Relaxed surfaces of PaTa2B3O12 (I41/amd)

Miller indices refer to the conventional cell with roughly a = 6.3 Å, c = 16.9 Å. A slab's termination, or an adsorbate's site, needn't be the most stable one. Unless it was free, the lattice is the bulk crystal's, which may come from another functional.

A (103) slab (18 B, 72 O, 6 Pa and 12 Ta atoms), relaxed in r2SCAN:
108
Lattice="6.4255 0 0 -3.2127 12.7524 0 0 0 27.2367" pbc="T T F"
O 1.606 3.191 7.618
O 1.606 11.515 7.916
B 1.606 4.458 8.032
O -1.606 7.298 8.067
O 1.606 8.124 8.234
B 4.819 0.075 8.261
O 0.427 5.207 8.342
O 2.786 5.207 8.342
O -1.606 11.908 8.336
O 4.819 3.551 8.45
B -1.606 8.617 8.405
O 3.732 0.891 8.52
O 5.906 0.891 8.52
O -0.489 9.465 8.673
O 3.702 9.465 8.673
Pa 1.606 1.286 8.757
Ta 4.819 5.446 8.991
Ta 1.606 9.859 9.025
Pa 1.606 6.652 9.774
Ta -1.606 10.826 9.883
Ta 4.819 2.353 9.97
O 0.434 2.606 10.242
O 2.779 2.606 10.242
O -0.502 6.605 10.324
O 3.715 6.605 10.324
O 0.46 11.038 10.29
O 2.753 11.038 10.29
O 1.606 0.084 10.57
O 4.819 4.306 10.661
O 1.606 8.697 10.687
O 1.606 4.709 10.939
O -1.606 8.737 10.913
O 4.819 0.411 10.967
B 1.606 3.248 10.955
B -1.606 7.277 11.043
B 1.606 11.676 11.019
O 4.819 2.57 12.038
O -1.606 11.118 11.956
B -1.606 12.572 11.995
B 4.819 4.073 12.132
O 1.606 6.891 12.123
B 1.606 8.357 12.142
O 1.606 3.057 12.386
O -1.606 7.022 12.489
O 1.606 11.456 12.487
O 0.422 0.396 12.688
O 2.791 0.396 12.688
O -0.468 4.696 12.835
O 3.681 4.696 12.835
O 0.527 8.992 12.861
O 2.686 8.992 12.861
Ta 4.819 0.715 13.031
Ta 1.606 5.073 13.051
Pa -1.606 9.233 13.094
Pa 1.606 1.703 14.143
Ta 4.819 5.863 14.186
Ta 1.606 10.221 14.206
O 3.74 1.944 14.376
O 5.899 1.944 14.376
O 0.468 6.24 14.402
O 2.744 6.24 14.402
O -0.422 10.54 14.549
O 3.635 10.54 14.549
O 1.606 3.914 14.748
O 1.606 12.233 14.75
O -1.606 7.879 14.851
B 4.819 2.579 15.095
O 4.819 4.045 15.114
B 1.606 6.863 15.105
O 1.606 8.366 15.199
B -1.606 11.116 15.241
O -1.606 12.57 15.28
B 1.606 3.659 16.194
B 1.606 12.013 16.218
O 1.606 2.199 16.324
O 4.819 6.227 16.298
B -1.606 7.688 16.282
O 1.606 10.525 16.27
O 4.819 2.239 16.55
O 1.606 6.63 16.576
O -1.606 10.852 16.666
O 0.502 4.331 16.913
O 2.71 4.331 16.913
O 0.46 12.65 16.947
O 2.753 12.65 16.947
O -0.434 8.33 16.995
O 3.646 8.33 16.995
Ta 1.606 8.583 17.267
Ta 1.606 0.11 17.353
Pa 4.819 4.284 17.463
Ta 4.819 1.077 18.212
Ta 1.606 5.49 18.245
Pa -1.606 9.65 18.479
O 0.489 1.471 18.564
O 2.724 1.471 18.564
O 0.519 10.045 18.717
O 2.694 10.045 18.717
B 1.606 2.319 18.832
O 1.606 7.385 18.787
O -0.427 5.729 18.894
O 3.639 5.729 18.894
O -1.606 11.78 18.901
O 4.819 2.812 19.002
B 1.606 10.861 18.976
O 1.606 3.638 19.17
B -1.606 6.478 19.205
O 1.606 12.173 19.321
O -1.606 7.745 19.619

A (116) slab (30 B, 120 O, 10 Pa and 20 Ta atoms), relaxed in r2SCAN:
180
Lattice="9.087 0 0 0 15.985 0 0 0 27.4593" pbc="T T F"
O 0.012 6.768 7.797
O 9.075 14.76 7.797
O 0.474 1.721 7.869
O 8.613 9.714 7.869
O 8.786 4.193 8.065
O 0.3 12.186 8.065
O 6.398 1.828 8.394
O 2.689 9.82 8.394
O 2.46 4.426 8.588
O 6.627 12.419 8.588
Pa 8.1 0.466 8.709
O 6.498 6.997 8.694
Pa 0.987 8.458 8.709
O 2.589 14.99 8.694
Ta 0.982 3.166 9.045
Ta 8.071 5.741 9.013
Ta 8.105 11.159 9.045
Ta 1.016 13.733 9.013
B 5.894 2.831 9.131
B 3.193 10.824 9.131
O 6.405 4.14 9.19
O 2.682 12.133 9.19
B 3.091 0.068 9.348
B 2.927 5.498 9.264
O 2.464 6.802 9.313
B 5.996 8.061 9.348
B 6.16 13.491 9.264
O 6.623 14.795 9.313
O 2.61 1.384 9.433
O 6.477 9.376 9.433
O 4.869 2.651 10.108
O 4.218 10.643 10.108
O 8.703 2.089 10.178
O 3.945 5.466 10.216
O 8.821 7.308 10.161
O 0.384 10.081 10.178
O 5.141 13.458 10.216
O 0.266 15.301 10.161
O 4.183 0.02 10.285
O 0.33 4.703 10.271
O 4.904 8.013 10.285
O 8.757 12.696 10.271
O 7.072 0.652 10.97
O 1.946 3.248 10.961
O 7.247 5.94 10.965
O 2.015 8.645 10.97
O 7.141 11.241 10.961
O 1.84 13.933 10.965
Ta 3.402 1.764 11.315
Pa 5.636 4.551 11.307
B 8.028 7.101 11.349
Ta 5.685 9.757 11.315
Pa 3.451 12.543 11.307
B 1.059 15.093 11.349
B 7.885 1.837 11.374
B 1.157 4.444 11.434
Ta 3.313 7.205 11.384
B 1.202 9.83 11.374
B 7.93 12.437 11.434
Ta 5.774 15.198 11.384
O 1.946 0.281 11.67
O 7.141 8.274 11.67
O 7.121 3.011 11.809
O 1.963 5.664 11.827
O 1.966 11.003 11.809
O 7.124 13.657 11.827
O 4.193 3.37 12.428
O 4.894 11.362 12.428
O 4.89 0.777 12.466
O 4.197 8.769 12.466
O 8.653 1.681 12.594
O 4.812 6.204 12.566
O 8.835 6.859 12.562
O 0.434 9.674 12.594
O 4.275 14.196 12.566
O 0.252 14.852 12.562
O 0.374 4.261 12.673
O 8.712 12.253 12.673
O 2.662 2.07 13.259
O 2.595 7.421 13.306
O 6.425 10.062 13.259
O 6.492 15.414 13.306
O 6.472 4.79 13.429
O 2.615 12.782 13.429
Pa 1.096 0.61 13.73
B 5.679 0.61 13.73
B 3.436 3.229 13.672
Ta 7.92 3.319 13.729
Ta 1.167 5.894 13.731
B 3.408 8.602 13.73
Pa 7.991 8.602 13.73
B 5.651 11.221 13.672
Ta 1.167 11.311 13.729
Ta 7.92 13.886 13.731
B 5.651 5.984 13.787
B 3.436 13.976 13.787
O 2.615 4.423 14.03
O 6.472 12.415 14.03
O 6.492 1.791 14.153
O 6.425 7.143 14.2
O 2.595 9.784 14.153
O 2.662 15.135 14.2
O 8.712 4.952 14.786
O 0.374 12.944 14.786
O 0.252 2.353 14.898
O 4.275 3.009 14.894
O 0.434 7.531 14.865
O 8.835 10.346 14.898
O 4.812 11.001 14.894
O 8.653 15.524 14.865
O 4.89 0.443 14.994
O 4.894 5.843 15.031
O 4.197 8.436 14.994
O 4.193 13.835 15.031
O 7.124 3.548 15.632
O 1.963 11.541 15.632
O 1.966 6.202 15.651
O 7.121 14.194 15.651
O 1.946 0.939 15.789
O 7.141 8.931 15.789
B 7.93 4.768 16.026
B 1.157 12.76 16.026
Ta 5.774 2.007 16.075
B 1.059 2.112 16.11
B 1.202 7.375 16.085
Ta 5.685 7.448 16.145
Ta 3.313 10 16.075
B 8.028 10.104 16.11
Ta 3.402 15.441 16.145
B 7.885 15.368 16.085
Pa 3.451 4.662 16.153
Pa 5.636 12.654 16.153
O 7.072 0.568 16.489
O 1.84 3.272 16.495
O 7.141 5.964 16.498
O 2.015 8.56 16.489
O 7.247 11.265 16.495
O 1.946 13.957 16.498
O 4.183 1.2 17.174
O 5.141 3.747 17.243
O 8.757 4.509 17.188
O 4.904 9.192 17.174
O 3.945 11.739 17.243
O 0.33 12.502 17.188
O 0.266 1.904 17.299
O 0.384 7.124 17.281
O 8.821 9.897 17.299
O 8.703 15.116 17.281
O 4.218 6.562 17.351
O 4.869 14.554 17.351
O 6.477 7.829 18.027
O 2.61 15.821 18.027
B 3.091 1.152 18.111
O 6.623 2.41 18.147
B 5.996 9.144 18.111
O 2.464 10.403 18.147
B 6.16 3.714 18.195
B 2.927 11.707 18.195
O 2.682 5.072 18.269
B 3.193 6.381 18.329
O 6.405 13.065 18.269
B 5.894 14.374 18.329
Ta 1.016 3.472 18.446
Ta 8.105 6.046 18.415
Ta 8.071 11.464 18.446
Ta 0.982 14.039 18.415
Pa 8.1 0.754 18.75
O 2.589 2.215 18.766
Pa 0.987 8.747 18.75
O 6.498 10.208 18.766
O 6.627 4.786 18.872
O 2.46 12.778 18.872
O 2.689 7.385 19.065
O 6.398 15.377 19.065
O 0.3 5.019 19.394
O 8.786 13.012 19.394
O 8.613 7.491 19.591
O 0.474 15.484 19.591
O 9.075 2.445 19.662
O 0.012 10.437 19.662

A (114) slab (24 B, 96 O, 8 Pa and 16 Ta atoms), relaxed in r2SCAN:
144
Lattice="9.087 0 0 4.5435 12.3411 0 0 0 28.8092" pbc="T T F"
O 8.833 1.913 7.649
O 4.587 11.134 8.16
O 2.866 1.592 8.267
O 2.793 3.987 8.442
Pa 1.111 0.472 8.748
B 3.335 2.786 8.739
O 4.283 8.648 8.913
Ta 8.102 2.97 9.004
O 11.085 11.507 9.012
O 8.489 4.796 9.23
O 5.028 6.15 9.197
O 6.567 1.614 9.311
O 7.055 8.925 9.411
B 6.035 0.293 9.505
O 10.944 6.535 9.636
Ta 12.641 10.291 9.597
O 7.052 11.37 9.606
O 4.335 2.907 9.726
B 7.515 10.094 9.875
O 9.474 2.331 10.05
O 10.989 8.922 10.025
Ta 5.568 7.767 10.101
Pa 3.419 5.166 10.173
B 10.44 7.631 10.194
O 4.958 0.437 10.418
O 13.408 12.098 10.387
O 6.997 3.73 10.548
B 7.845 5.035 10.549
O 7.152 6.3 10.71
O 8.496 10.291 10.846
O 2.101 1.183 10.975
O 4.904 9.569 10.979
B 1.342 2.417 11.225
Ta 5.609 2.373 11.165
O 9.429 7.628 11.178
O 2.03 3.672 11.257
O 4.175 7.006 11.378
O 11.831 10.931 11.457
B 12.609 12.148 11.61
O 7.189 1.024 11.706
Ta 7.899 12.187 11.691
O 4.807 4.176 11.804
O 8.748 5.08 11.773
O 6.486 8.288 11.966
Pa 10.211 9.627 12.084
B 5.705 9.538 12.184
O 6.511 10.824 12.338
O 4.203 1.619 12.442
O 9.636 2.529 12.414
O 2.544 5.76 12.428
Ta 7.928 6.864 12.524
B 3.363 6.971 12.597
O 11.692 8.223 12.804
O 13.409 12.158 12.845
O 6.354 3.058 12.955
B 5.571 4.288 13.029
O 9.36 11.501 12.99
Ta 10.313 4.401 13.085
O 6.468 5.509 13.118
O 8.727 8.674 13.347
O 4.909 9.618 13.423
O 2.602 0.47 13.512
B 3.407 1.725 13.713
Pa 7.986 1.78 13.687
O 9.423 6.147 13.84
O 4.134 7.069 13.826
O 2.61 2.967 13.87
O 11.029 10.285 14.096
Ta 5.684 11.426 14.165
B 10.219 11.53 14.237
O 4.787 4.316 14.294
O 6.439 0.406 14.398
O 7.191 7.549 14.412
O 8.844 3.639 14.515
B 7.955 8.766 14.572
Ta 3.403 8.871 14.644
O 7.145 10.011 14.713
O 1.933 4.988 14.939
O 0.409 0.886 14.984
O 4.208 1.808 14.969
Pa 5.645 6.175 15.122
B 10.224 6.23 15.097
O 11.029 7.485 15.297
O 4.178 10.679 15.387
O 9.447 11.622 15.462
O 7.162 2.446 15.691
Ta 3.317 3.554 15.724
B 8.059 3.667 15.78
O 8.814 8.796 15.819
O 7.276 4.897 15.854
O 4.765 8.138 15.964
O 6.482 12.074 16.005
B 1.18 0.984 16.212
Ta 5.703 1.091 16.285
O 2 2.195 16.382
O 3.995 5.426 16.395
O 9.428 6.336 16.367
O 11.663 9.472 16.472
B 12.469 10.758 16.625
Pa 7.963 10.67 16.726
O 11.688 12.009 16.843
O 4.883 2.875 17.036
O 8.823 3.779 17.005
O 6.442 6.931 17.103
Ta 10.275 8.109 17.118
B 5.564 8.148 17.199
O 0.368 0.95 17.431
O 6.342 9.365 17.352
O 4.201 0.327 17.632
O 2.513 4.283 17.552
B 3.202 5.538 17.584
Ta 8.021 5.582 17.645
O 11.53 6.772 17.834
O 4.182 10.727 17.83
O 9.678 10.005 17.963
O 6.479 1.655 18.099
B 5.786 2.92 18.26
O 6.633 4.225 18.261
O 8.672 7.518 18.391
O 4.766 8.198 18.422
B 3.191 0.324 18.615
Pa 1.124 2.789 18.636
Ta 8.062 0.188 18.708
O 4.157 5.625 18.759
O 7.185 11.374 18.784
B 10.659 10.202 18.934
O 9.295 5.049 19.083
O 2.686 1.42 19.174
O 11.122 8.926 19.203
Ta 5.533 10.005 19.213
B 7.595 7.662 19.304
O 11.119 11.372 19.398
O 7.064 6.341 19.498
O 8.603 1.805 19.612
O 5.141 3.159 19.58
Ta 5.529 4.985 19.805
O 7.089 8.789 19.797
O 4.804 11.649 19.896
B 10.295 5.169 20.07
Pa 3.432 7.483 20.061
O 1.751 3.968 20.368
O 10.765 6.363 20.542
O 4.5 9.162 20.65
O 4.797 6.042 21.16
